Relaxed structures from a DFT study of the reaction Cl* + H* → HCl(g) (recombinative desorption) at neighbouring atoms of two dimers in one row (Si-Cl and Si-H) on otherwise H-covered Si(001)-2×1, with one As atom just under the site

They can include metastable forms and reference structures, such as a clean host or a free molecule. Learned potentials proposed many of the starting structures, and made any amorphous part.

A slab (AsClH47Si111, net moment 1 μB), relaxed in r2SCAN+rVV10 with the first 64 atoms held:
160
Lattice="15.3748 0 0 0 15.3748 0 0 0 25" pbc="T T F"
H 1.922 0.789 6
H 5.766 0.789 6
H 9.609 0.789 6
H 13.453 0.789 6
H 1.922 3.055 6
H 5.766 3.055 6
H 9.609 3.055 6
H 13.453 3.055 6
H 1.922 4.633 6
H 5.766 4.633 6
H 9.609 4.633 6
H 13.453 4.633 6
H 1.922 6.899 6
H 5.766 6.899 6
H 9.609 6.899 6
H 13.453 6.899 6
H 1.922 8.476 6
H 5.766 8.476 6
H 9.609 8.476 6
H 13.453 8.476 6
H 1.922 10.742 6
H 5.766 10.742 6
H 9.609 10.742 6
H 13.453 10.742 6
H 1.922 12.32 6
H 5.766 12.32 6
H 9.609 12.32 6
H 13.453 12.32 6
H 1.922 14.586 6
H 5.766 14.586 6
H 9.609 14.586 6
H 13.453 14.586 6
Si 1.922 1.922 6.968
Si 5.766 1.922 6.968
Si 9.609 1.922 6.968
Si 13.453 1.922 6.968
Si 1.922 5.766 6.968
Si 5.766 5.766 6.968
Si 9.609 5.766 6.968
Si 13.453 5.766 6.968
Si 1.922 9.609 6.968
Si 5.766 9.609 6.968
Si 9.609 9.609 6.968
Si 13.453 9.609 6.968
Si 1.922 13.453 6.968
Si 5.766 13.453 6.968
Si 9.609 13.453 6.968
Si 13.453 13.453 6.968
Si 0 1.922 8.327
Si 3.844 1.922 8.327
Si 7.687 1.922 8.327
Si 11.531 1.922 8.327
Si 0 5.766 8.327
Si 3.844 5.766 8.327
Si 7.687 5.766 8.327
Si 11.531 5.766 8.327
Si 0 9.609 8.327
Si 3.844 9.609 8.327
Si 7.687 9.609 8.327
Si 11.531 9.609 8.327
Si 0 13.453 8.327
Si 3.844 13.453 8.327
Si 7.687 13.453 8.327
Si 11.531 13.453 8.327
Si 3.878 0 9.684
Si 7.658 0 9.685
Si 11.565 -0.001 9.684
Si 15.343 -0.001 9.682
Si 3.871 3.842 9.678
Si 7.659 3.845 9.68
Si 11.562 3.847 9.688
Si 15.342 3.844 9.683
Si 3.87 7.689 9.68
Si 7.658 7.686 9.679
Si 11.561 7.684 9.688
Si 15.341 7.688 9.683
Si 3.878 11.532 9.681
Si 7.658 11.531 9.685
Si 11.565 11.532 9.685
Si 15.344 11.532 9.683
Si 1.923 -0.001 10.955
Si 1.923 3.841 10.958
Si 9.604 3.833 10.969
Si 1.921 7.69 10.958
Si 9.602 7.694 10.968
Si 1.925 11.532 10.956
Si 9.612 11.538 10.962
Si 9.612 15.368 10.96
Si 5.766 3.829 11.106
Si 13.455 3.844 11.123
Si 5.765 7.7 11.106
Si 13.454 7.688 11.124
Si 5.766 11.54 11.121
Si 13.457 11.536 11.123
Si 5.767 15.37 11.124
Si 13.456 15.37 11.122
Si 1.925 1.919 12.272
Si 9.619 1.912 12.269
Si 1.927 5.766 12.269
Si 9.655 5.766 12.271
Si 1.925 9.612 12.272
Si 9.622 9.614 12.269
Si 1.924 13.453 12.272
Si 9.611 13.453 12.279
Si 5.702 5.764 12.448
Si 5.769 1.919 12.522
Si 13.459 1.918 12.52
Si 13.464 5.765 12.518
Si 5.759 9.615 12.516
Si 13.46 9.614 12.52
Si 5.77 13.453 12.528
Si 13.453 13.454 12.527
Si 7.797 9.646 13.74
Si 0.113 1.92 13.765
Si 3.739 1.919 13.763
Si 7.807 1.903 13.753
Si 11.429 1.912 13.76
Si 0.117 5.766 13.766
Si 3.734 5.766 13.775
As 7.791 5.764 13.778
Si 11.448 5.764 13.794
Si 0.114 9.611 13.765
Si 3.736 9.614 13.766
Si 11.431 9.621 13.762
Si 0.111 13.453 13.765
Si 3.738 13.453 13.764
Si 7.798 13.455 13.77
Si 11.425 13.453 13.77
Si 8.483 7.784 14.943
Si 0.721 -0.001 14.985
Si 3.13 -0.001 14.985
Si 8.414 0.001 14.982
Si 10.816 0.001 14.983
Si 0.723 3.842 14.984
Si 3.132 3.838 14.986
Si 8.475 3.757 14.99
Si 10.85 3.82 14.988
Si 0.724 7.689 14.983
Si 3.134 7.693 14.988
Si 10.859 7.71 14.985
Si 0.721 11.532 14.985
Si 3.129 11.534 14.987
Si 8.411 11.536 14.985
Si 10.813 11.531 14.984
H 7.859 3.92 16.336
H 0.187 0.001 16.379
H 3.666 0.002 16.378
H 7.868 0.013 16.372
H 11.357 0.01 16.374
H 0.19 3.844 16.378
H 3.67 3.843 16.378
H 11.38 3.832 16.383
H 0.19 7.686 16.378
H 3.67 7.689 16.381
H 11.352 7.698 16.394
H 0.186 11.53 16.379
H 3.666 11.531 16.379
H 7.86 11.514 16.371
H 11.353 11.522 16.376
Cl 7.619 7.591 16.824

A slab (AsH48Si111, net moment 1 μB), relaxed in r2SCAN+rVV10 with the first 64 atoms held:
160
Lattice="15.3748 0 0 0 15.3748 0 0 0 25" pbc="T T F"
H 1.922 0.789 6
H 5.766 0.789 6
H 9.609 0.789 6
H 13.453 0.789 6
H 1.922 3.055 6
H 5.766 3.055 6
H 9.609 3.055 6
H 13.453 3.055 6
H 1.922 4.633 6
H 5.766 4.633 6
H 9.609 4.633 6
H 13.453 4.633 6
H 1.922 6.899 6
H 5.766 6.899 6
H 9.609 6.899 6
H 13.453 6.899 6
H 1.922 8.476 6
H 5.766 8.476 6
H 9.609 8.476 6
H 13.453 8.476 6
H 1.922 10.742 6
H 5.766 10.742 6
H 9.609 10.742 6
H 13.453 10.742 6
H 1.922 12.32 6
H 5.766 12.32 6
H 9.609 12.32 6
H 13.453 12.32 6
H 1.922 14.586 6
H 5.766 14.586 6
H 9.609 14.586 6
H 13.453 14.586 6
Si 1.922 1.922 6.968
Si 5.766 1.922 6.968
Si 9.609 1.922 6.968
Si 13.453 1.922 6.968
Si 1.922 5.766 6.968
Si 5.766 5.766 6.968
Si 9.609 5.766 6.968
Si 13.453 5.766 6.968
Si 1.922 9.609 6.968
Si 5.766 9.609 6.968
Si 9.609 9.609 6.968
Si 13.453 9.609 6.968
Si 1.922 13.453 6.968
Si 5.766 13.453 6.968
Si 9.609 13.453 6.968
Si 13.453 13.453 6.968
Si 0 1.922 8.327
Si 3.844 1.922 8.327
Si 7.687 1.922 8.327
Si 11.531 1.922 8.327
Si 0 5.766 8.327
Si 3.844 5.766 8.327
Si 7.687 5.766 8.327
Si 11.531 5.766 8.327
Si 0 9.609 8.327
Si 3.844 9.609 8.327
Si 7.687 9.609 8.327
Si 11.531 9.609 8.327
Si 0 13.453 8.327
Si 3.844 13.453 8.327
Si 7.687 13.453 8.327
Si 11.531 13.453 8.327
Si 3.879 0 9.683
Si 7.658 0 9.685
Si 11.565 -0.001 9.684
Si 15.344 -0.001 9.681
Si 3.871 3.842 9.678
Si 7.659 3.845 9.681
Si 11.56 3.848 9.689
Si 15.342 3.844 9.683
Si 3.871 7.689 9.68
Si 7.658 7.686 9.681
Si 11.56 7.683 9.689
Si 15.342 7.688 9.682
Si 3.881 11.531 9.682
Si 7.659 11.531 9.685
Si 11.566 11.532 9.684
Si 15.345 11.532 9.682
Si 1.924 -0.001 10.955
Si 1.922 3.84 10.957
Si 9.602 3.838 10.972
Si 1.921 7.69 10.957
Si 9.602 7.694 10.972
Si 1.926 11.532 10.955
Si 9.613 11.537 10.961
Si 9.613 15.369 10.961
Si 5.765 3.83 11.107
Si 13.454 3.844 11.123
Si 5.765 7.7 11.108
Si 13.454 7.688 11.123
Si 5.769 11.536 11.124
Si 13.458 11.536 11.122
Si 5.768 15.37 11.124
Si 13.457 15.37 11.122
Si 1.925 1.919 12.271
Si 9.619 1.914 12.272
Si 1.924 5.765 12.267
Si 9.653 5.766 12.281
Si 1.926 9.612 12.271
Si 9.619 9.617 12.272
Si 1.925 13.453 12.272
Si 9.612 13.453 12.279
Si 5.701 5.763 12.447
Si 5.77 1.919 12.522
Si 13.46 1.918 12.519
Si 13.463 5.767 12.517
Si 5.77 9.611 12.523
Si 13.46 9.614 12.519
Si 5.772 13.452 12.528
Si 13.454 13.454 12.526
Si 0.113 1.919 13.764
Si 3.739 1.919 13.762
Si 7.807 1.905 13.756
Si 11.432 1.913 13.76
Si 0.115 5.765 13.764
Si 3.731 5.765 13.769
As 7.793 5.765 13.795
Si 11.45 5.767 13.797
Si 0.114 9.611 13.764
Si 3.739 9.613 13.763
Si 7.807 9.626 13.757
Si 11.432 9.619 13.761
Si 0.112 13.453 13.764
Si 3.739 13.452 13.764
Si 7.799 13.452 13.771
Si 11.426 13.453 13.771
Si 0.722 -0.001 14.984
Si 8.415 -0.001 14.983
Si 10.818 0.001 14.984
Si 0.721 3.842 14.982
Si 3.13 3.838 14.983
Si 8.483 3.756 14.996
Si 10.856 3.821 14.991
Si 0.722 7.688 14.982
Si 3.131 7.692 14.982
Si 10.859 7.712 14.993
Si 8.485 7.774 14.996
Si 0.722 11.531 14.984
Si 3.13 11.532 14.984
Si 8.414 11.531 14.984
Si 10.816 11.529 14.984
Si 3.13 15.373 14.984
H 7.872 3.917 16.347
H 7.876 7.618 16.348
H 0.188 0.001 16.379
H 3.667 0.002 16.377
H 7.872 0.011 16.374
H 11.358 0.009 16.376
H 0.19 3.844 16.378
H 3.669 3.845 16.375
H 11.388 3.829 16.386
H 0.19 7.686 16.377
H 3.669 7.686 16.375
H 11.393 7.702 16.387
H 0.188 11.529 16.379
H 3.667 11.53 16.378
H 7.868 11.52 16.374
H 11.356 11.523 16.376

A slab (AsH46Si111, net moment 1 μB), relaxed in r2SCAN+rVV10 with the first 64 atoms held:
158
Lattice="15.3748 0 0 0 15.3748 0 0 0 25" pbc="T T F"
H 1.922 0.789 6
H 5.766 0.789 6
H 9.609 0.789 6
H 13.453 0.789 6
H 1.922 3.055 6
H 5.766 3.055 6
H 9.609 3.055 6
H 13.453 3.055 6
H 1.922 4.633 6
H 5.766 4.633 6
H 9.609 4.633 6
H 13.453 4.633 6
H 1.922 6.899 6
H 5.766 6.899 6
H 9.609 6.899 6
H 13.453 6.899 6
H 1.922 8.476 6
H 5.766 8.476 6
H 9.609 8.476 6
H 13.453 8.476 6
H 1.922 10.742 6
H 5.766 10.742 6
H 9.609 10.742 6
H 13.453 10.742 6
H 1.922 12.32 6
H 5.766 12.32 6
H 9.609 12.32 6
H 13.453 12.32 6
H 1.922 14.586 6
H 5.766 14.586 6
H 9.609 14.586 6
H 13.453 14.586 6
Si 1.922 1.922 6.968
Si 5.766 1.922 6.968
Si 9.609 1.922 6.968
Si 13.453 1.922 6.968
Si 1.922 5.766 6.968
Si 5.766 5.766 6.968
Si 9.609 5.766 6.968
Si 13.453 5.766 6.968
Si 1.922 9.609 6.968
Si 5.766 9.609 6.968
Si 9.609 9.609 6.968
Si 13.453 9.609 6.968
Si 1.922 13.453 6.968
Si 5.766 13.453 6.968
Si 9.609 13.453 6.968
Si 13.453 13.453 6.968
Si 0 1.922 8.327
Si 3.844 1.922 8.327
Si 7.687 1.922 8.327
Si 11.531 1.922 8.327
Si 0 5.766 8.327
Si 3.844 5.766 8.327
Si 7.687 5.766 8.327
Si 11.531 5.766 8.327
Si 0 9.609 8.327
Si 3.844 9.609 8.327
Si 7.687 9.609 8.327
Si 11.531 9.609 8.327
Si 0 13.453 8.327
Si 3.844 13.453 8.327
Si 7.687 13.453 8.327
Si 11.531 13.453 8.327
Si 3.873 -0.001 9.683
Si 7.655 0 9.684
Si 11.565 0 9.683
Si 15.34 0.001 9.684
Si 3.87 3.845 9.682
Si 7.655 3.843 9.677
Si 11.569 3.844 9.682
Si 15.339 3.845 9.686
Si 3.873 7.687 9.683
Si 7.657 7.688 9.681
Si 11.566 7.687 9.684
Si 15.341 7.687 9.685
Si 3.881 11.53 9.689
Si 7.657 11.531 9.687
Si 11.56 11.532 9.688
Si 15.338 11.531 9.686
Si 9.608 3.832 10.949
Si 1.92 3.844 10.962
Si 1.922 7.69 10.96
Si 9.609 7.715 10.956
Si 1.921 11.529 10.956
Si 9.607 11.527 10.967
Si 1.919 15.373 10.958
Si 9.611 15.37 10.956
Si 13.452 0.001 11.127
Si 5.767 3.826 11.116
Si 13.451 3.849 11.132
Si 5.767 7.711 11.121
Si 13.453 7.693 11.129
Si 5.771 11.521 11.134
Si 13.449 11.528 11.13
Si 5.763 15.365 11.121
Si 9.654 5.771 12.23
Si 1.916 1.92 12.273
Si 9.61 1.916 12.269
Si 1.929 5.767 12.276
Si 1.922 9.61 12.277
Si 9.595 9.62 12.302
Si 1.919 13.451 12.274
Si 9.607 13.45 12.278
Si 5.752 1.911 12.521
Si 13.448 1.924 12.529
Si 5.733 5.765 12.483
Si 13.444 5.774 12.534
Si 13.438 9.607 12.539
Si 5.765 13.448 12.528
Si 13.448 13.454 12.528
Si 5.791 9.609 12.555
Si 7.784 1.911 13.747
As 7.818 5.848 13.746
Si 0.106 1.921 13.77
Si 3.727 1.917 13.767
Si 11.415 1.924 13.771
Si 0.111 5.77 13.771
Si 3.74 5.768 13.789
Si 11.405 5.809 13.785
Si 7.808 9.501 13.816
Si 0.105 9.608 13.766
Si 3.74 9.61 13.764
Si 11.41 9.588 13.785
Si 3.732 13.449 13.766
Si 7.79 13.438 13.771
Si 0.106 13.451 13.766
Si 11.419 13.45 13.771
Si 8.398 3.846 14.937
Si 8.414 11.489 14.926
Si 10.809 0 14.988
Si 0.718 3.845 14.987
Si 3.127 3.837 14.992
Si 10.803 3.863 14.965
Si 0.721 7.691 14.99
Si 3.131 7.698 14.997
Si 10.693 7.699 15.011
Si 0.716 11.529 14.986
Si 3.125 11.528 14.987
Si 10.809 11.525 14.982
Si 0.714 15.372 14.986
Si 3.123 15.369 14.987
Si 8.401 15.371 14.989
Si 8.252 7.689 15.336
H 7.8 3.988 16.295
H 11.361 7.667 16.349
H 0.18 -0.001 16.38
H 3.66 0.001 16.38
H 7.863 0.016 16.381
H 11.34 0.01 16.383
H 0.186 3.844 16.382
H 3.662 3.834 16.385
H 11.283 3.865 16.378
H 0.186 7.686 16.383
H 3.665 7.693 16.389
H 0.181 11.531 16.379
H 3.66 11.532 16.381
H 11.34 11.54 16.377
